Relaxed crystal structures

Cd3AsI2Br (Pm), relaxed in r2SCAN+rVV10:
{"group": "Pm", "cell": {"a": 7.239, "b": 4.532, "c": 7.634, "beta": 90.97}, "sites": [["Cd", "1a", 0, 0, 0], ["Cd", "1a", 0.4864, 0, 0.7531], ["Cd", "1b", 0.0472, 0.5, 0.5689], ["As", "1a", 0.1383, 0, 0.6966], ["I", "1b", 0.1529, 0.5, 0.198], ["I", "1b", 0.6371, 0.5, 0.5528], ["Br", "1a", 0.644, 0, 0.068]]}

Cd3AsCl3 (Pm), relaxed in r2SCAN+rVV10:
{"group": "Pm", "cell": {"a": 6.869, "b": 4.493, "c": 6.804, "beta": 76.61}, "sites": [["Cd", "1a", 0, 0, 0], ["Cd", "1a", 0.5591, 0, 0.8035], ["Cd", "1b", 0.176, 0.5, 0.5255], ["As", "1a", 0.2507, 0, 0.6618], ["Cl", "1b", 0.1062, 0.5, 0.1709], ["Cl", "1b", 0.7626, 0.5, 0.6931], ["Cl", "1a", 0.6343, 0, 0.1506]]}

Cs2Cd2AsI3 (P-4m2), relaxed in r2SCAN+rVV10:
{"group": "P-4m2", "cell": {"a": 4.582, "c": 15.126}, "sites": [["As", "1a", 0, 0, 0], ["Cd", "2g", 0, 0.5, 0.0763], ["I", "2f", 0.5, 0.5, 0.2103], ["Cs", "2e", 0, 0, 0.3506], ["I", "1c", 0.5, 0.5, 0.5]]}

Cs2Cd2AsBr3 (P-4m2), relaxed in r2SCAN+rVV10:
{"group": "P-4m2", "cell": {"a": 4.447, "c": 14.138}, "sites": [["As", "1a", 0, 0, 0], ["Cd", "2g", 0, 0.5, 0.0858], ["Br", "2f", 0.5, 0.5, 0.2165], ["Cs", "2e", 0, 0, 0.3521], ["Br", "1c", 0.5, 0.5, 0.5]]}

Rb2Cd2AsI3 (P-4m2), relaxed in r2SCAN+rVV10:
{"group": "P-4m2", "cell": {"a": 4.49, "c": 14.951}, "sites": [["As", "1a", 0, 0, 0], ["Cd", "2g", 0, 0.5, 0.0808], ["I", "2f", 0.5, 0.5, 0.2193], ["Rb", "2e", 0, 0, 0.3541], ["I", "1c", 0.5, 0.5, 0.5]]}

Cd2AlAsCl4 (I41/a), relaxed in r2SCAN+rVV10:
{"group": "I4_1/a", "origin": 2, "cell": {"a": 8.726, "c": 11.103}, "sites": [["Al", "4a", 0, 0.25, 0.125], ["As", "4b", 0, 0.25, 0.625], ["Cd", "8d", 0, 0, 0.5], ["Cl", "16f", 0.123, 0.0974, 0.241]]}

Cd2AlSbCl4 (I41/a), relaxed in r2SCAN+rVV10:
{"group": "I4_1/a", "origin": 2, "cell": {"a": 9.274, "c": 11.03}, "sites": [["Al", "4a", 0, 0.25, 0.125], ["Sb", "4b", 0, 0.25, 0.625], ["Cd", "8d", 0, 0, 0.5], ["Cl", "16f", 0.1169, 0.1047, 0.2407]]}

CaCd5As2Cl6 (P-3m1), relaxed in r2SCAN+rVV10:
{"group": "P-3m1", "cell": {"a": 7.844, "c": 7.165}, "sites": [["Cd", "3e", 0.5, 0, 0], ["As", "2d", "1/3", "2/3", 0.1553], ["Cd", "2d", "1/3", "2/3", 0.5075], ["Ca", "1b", 0, 0, 0.5], ["Cl", "6i", 0.1722, 0.8278, 0.7019]]}

K2Cd2AsI3 (P-4m2), relaxed in r2SCAN+rVV10:
{"group": "P-4m2", "cell": {"a": 4.418, "c": 14.864}, "sites": [["As", "1a", 0, 0, 0], ["Cd", "2g", 0, 0.5, 0.0841], ["I", "2f", 0.5, 0.5, 0.2256], ["K", "2e", 0, 0, 0.3566], ["I", "1c", 0.5, 0.5, 0.5]]}

Cs5Cd4As2Te2I3 (P4/mmm), relaxed in r2SCAN:
{"group": "P4/mmm", "cell": {"a": 4.588, "c": 29.656}, "sites": [["I", "1a", 0, 0, 0], ["Cs", "2h", 0.5, 0.5, 0.0781], ["As", "2g", 0, 0, 0.1528], ["Cd", "4i", 0, 0.5, 0.2019], ["Te", "2h", 0.5, 0.5, 0.2674], ["Cs", "2g", 0, 0, 0.3443], ["I", "2h", 0.5, 0.5, 0.4221], ["Cs", "1b", 0, 0, 0.5]]}

Cs5Cd4As2Te2I3 (P4/mmm), relaxed in r2SCAN+rVV10:
{"group": "P4/mmm", "cell": {"a": 4.537, "c": 29.141}, "sites": [["I", "1a", 0, 0, 0], ["Cs", "2h", 0.5, 0.5, 0.0778], ["As", "2g", 0, 0, 0.1511], ["Cd", "4i", 0, 0.5, 0.2017], ["Te", "2h", 0.5, 0.5, 0.2686], ["Cs", "2g", 0, 0, 0.3446], ["I", "2h", 0.5, 0.5, 0.4223], ["Cs", "1b", 0, 0, 0.5]]}

Cs2Cd2AsTeCl (I4mm), relaxed in r2SCAN:
{"group": "I4mm", "cell": {"a": 4.484, "c": 24.13}, "sites": [["Cd", "4b", 0, 0.5, 0], ["As", "2a", 0, 0, 0.9375], ["Te", "2a", 0, 0, 0.5818], ["Cs", "2a", 0, 0, 0.1808], ["Cl", "2a", 0, 0, 0.7604], ["Cs", "2a", 0, 0, 0.3464]]}

Cs5Cd4As2Te2Br3 (P4/mmm), relaxed in r2SCAN:
{"group": "P4/mmm", "cell": {"a": 4.506, "c": 28.743}, "sites": [["Br", "1a", 0, 0, 0], ["Cs", "2h", 0.5, 0.5, 0.0732], ["Te", "2g", 0, 0, 0.1541], ["Cd", "4i", 0, 0.5, 0.2228], ["As", "2h", 0.5, 0.5, 0.2747], ["Cs", "2g", 0, 0, 0.3525], ["Br", "2h", 0.5, 0.5, 0.4261], ["Cs", "1b", 0, 0, 0.5]]}

Cs5Cd4As2Te2I3 (Pmmm), relaxed in r2SCAN+rVV10:
{"group": "Pmmm", "cell": {"a": 6.405, "b": 6.512, "c": 28.961}, "sites": [["I", "1a", 0, 0, 0], ["I", "1f", 0.5, 0.5, 0], ["Cs", "2s", 0.5, 0, 0.0775], ["Cs", "2r", 0, 0.5, 0.0785], ["As", "2q", 0, 0, 0.1535], ["Te", "2t", 0.5, 0.5, 0.1516], ["Cd", "8A", 0.25, 0.2259, 0.211], ["As", "2s", 0.5, 0, 0.2684], ["Te", "2r", 0, 0.5, 0.2703], ["Cs", "2q", 0, 0, 0.3446], ["Cs", "2t", 0.5, 0.5, 0.3434], ["I", "2s", 0.5, 0, 0.422], ["I", "2r", 0, 0.5, 0.4221], ["Cs", "1c", 0, 0, 0.5], ["Cs", "1h", 0.5, 0.5, 0.5]]}

CsCd2AsTe (P4/mmm), relaxed in r2SCAN+rVV10:
{"group": "P4/mmm", "cell": {"a": 4.538, "c": 15.542}, "sites": [["Cs", "1c", 0.5, 0.5, 0], ["Te", "2g", 0, 0, 0.1423], ["Cd", "4i", 0, 0.5, 0.2678], ["As", "2h", 0.5, 0.5, 0.3626], ["Cs", "1b", 0, 0, 0.5]]}
